Mg2LiAlSe4 (Cm)

Mg2LiAlSe4 was modelled from Mg2AgInSe4 (Cm; itself a constructed crystal) by replacing Ag by Li, then replacing In by Al.

Method
r2SCAN: meta-GGA DFT (our DFT code), gave the structure
HSE06: hybrid DFT (VASP), at the r2SCAN geometry
PBEsol: plane-wave DFT (our DFT code), relaxed for itself
LDA+SOC: plane-wave DFT (VASP), at the r2SCAN geometry

Computing times, on virtual CPUs of a shared Intel Xeon server
Method | k-points | One run
r2SCAN (our DFT code) | 6×4×6 | 2.8 min on 1 CPU
PBEsol (our DFT code) | 6×4×6 | 1.7 min on 1 CPU
LDA+SOC (VASP) | 6×4×6 | not given
rSCAN (GPAW) | 6×4×6 | not given
mTASK (VASP) | 6×4×6 | not given
HSE06 (VASP) | 4×2×4 | not given
One run is the wall time to compute the 8-atom cell from scratch, at fixed geometry with those k-points, plus any analysis of its bands, orbitals and charges, which differs between methods.

Properties
Property | Method and value
Band gap (eV) | r2SCAN gives 2.43, HSE06 gives 2.87, PBEsol gives 1.85, LDA+SOC gives 1.66
Formation energy (eV/atom) | r2SCAN gives −1.327, PBEsol gives −1.100
Volume per atom (Å³) | r2SCAN gives 24.79, PBEsol gives 24.54
Mean static permittivity | r2SCAN gives 7.2, PBEsol gives 7.9
Bulk modulus (GPa) | PBEsol gives 42
Harmonic-mean electron mass (m_e) | r2SCAN gives 0.283, PBEsol gives 0.246

In r2SCAN the gap is nearly direct; the valence edge is mainly Se p. mTASK in the program VASP disagrees on the band gap, giving 4.15 eV.

Stability
At 0 K, r2SCAN finds no imaginary vibration at the zone centre.

Structure
The crystal is monoclinic (Cm). Its primitive cell in POSCAR format:
Mg2LiAlSe4
1.0
0 4.0804 0
-3.3403 0 6.4619
7.5372 -2.0402 -0.0331
Mg Se Li Al
2 4 1 1
Direct
0.7653 0.429 0.5307
0.2598 0.9017 0.5196
0.8254 0.8111 0.6507
0.5747 0.2309 0.1494
0.3316 0.3065 0.6631
0.0625 0.6958 0.1251
0.0102 0.0034 0.0203
0.5137 0.4743 0.0275

Li has 4 Se at 2.47 to 2.70 Å; Mg has 4 Se at 2.49 to 2.64 Å; Al has 4 Se at 2.34 to 2.49 Å.